Relaxed structures from a DFT study of gaseous Ir(EtCp)(C2H4)2; name: (ethylcyclopentadienyl)bis(ethylene)iridium

They can include metastable forms and fragments. An ion may have rearranged or come apart. Learned potentials proposed many of the starting structures.

The neutral form of Ir(EtCp)(C2H4)2 (11 C, 17 H and 1 Ir atoms, singlet), relaxed in ωB97X-D3(BJ):
29
pbc="F F F"
Ir 0.452 -0.629 -0.312
C 0.54 1.587 -0.782
C 0.392 1.454 0.625
C -0.715 2.008 1.481
C -2.055 2.139 0.759
C 1.522 0.7 1.104
C 2.391 0.403 0.005
C 1.751 0.915 -1.175
H -0.152 2.091 -1.454
H -0.826 1.361 2.367
H -0.397 2.993 1.865
H -2.37 1.167 0.35
H -1.992 2.853 -0.078
H -2.835 2.503 1.445
H 1.7 0.442 2.148
H 3.354 -0.1 0.055
H 2.145 0.865 -2.19
C -0.55 -1.362 -2.008
C 0.704 -2.041 -1.846
H -1.481 -1.903 -1.81
H -0.65 -0.603 -2.793
H 1.538 -1.791 -2.511
H 0.709 -3.087 -1.525
C -1.059 -1.512 0.853
C 0.166 -2.247 0.995
H -1.386 -0.859 1.671
H -1.892 -1.96 0.301
H 0.248 -3.239 0.541
H 0.748 -2.148 1.919

The cation of Ir(EtCp)(C2H4)2 (11 C, 17 H and 1 Ir atoms, charge +1, doublet), relaxed in ωB97X-D3(BJ):
29
pbc="F F F"
Ir 0.437 -0.472 0.007
C 0.618 1.699 -0.261
C -0.343 1.475 0.784
C -1.791 1.868 0.776
C -2.492 1.656 -0.566
C 0.335 0.747 1.821
C 1.725 0.625 1.458
C 1.897 1.213 0.176
H 0.43 2.217 -1.2
H -2.309 1.316 1.575
H -1.836 2.934 1.061
H -2.479 0.593 -0.856
H -2.018 2.238 -1.372
H -3.542 1.976 -0.504
H -0.112 0.427 2.762
H 2.508 0.156 2.053
H 2.83 1.267 -0.384
C 1.366 -1.33 -1.778
C 0.071 -0.889 -2.088
H 2.238 -0.741 -2.075
H 1.565 -2.394 -1.613
H -0.751 -1.608 -2.17
H -0.073 0.048 -2.633
C -0.325 -2.449 0.476
C 0.925 -2.324 1.092
H -1.24 -2.311 1.065
H -0.435 -3.052 -0.43
H 1.814 -2.797 0.665
H 0.987 -2.088 2.158

The anion of Ir(EtCp)(C2H4)2 (11 C, 17 H and 1 Ir atoms, charge -1, doublet), relaxed in ωB97X-D3(BJ):
29
pbc="F F F"
Ir -0.821 -0.121 -0.149
C 0.533 1.547 1.425
C 1.072 1.237 0.137
C 2.433 0.662 -0.162
C 2.745 -0.614 0.623
C 0.131 1.728 -0.844
C -1.001 2.25 -0.131
C -0.684 2.248 1.274
H 0.997 1.275 2.376
H 2.48 0.438 -1.241
H 3.218 1.42 0.034
H 1.982 -1.375 0.395
H 2.716 -0.43 1.71
H 3.746 -1.01 0.374
H 0.313 1.801 -1.919
H -1.86 2.743 -0.588
H -1.374 2.507 2.079
C -1.655 -0.925 -1.859
C -0.231 -1.216 -1.887
H -2.358 -1.755 -1.682
H -2.059 -0.187 -2.568
H 0.404 -0.669 -2.599
H 0.108 -2.248 -1.714
C -2.252 -0.945 1.185
C -1.183 -1.882 0.88
H -2.28 -0.478 2.18
H -3.252 -1.119 0.761
H -1.416 -2.754 0.246
H -0.451 -2.128 1.665
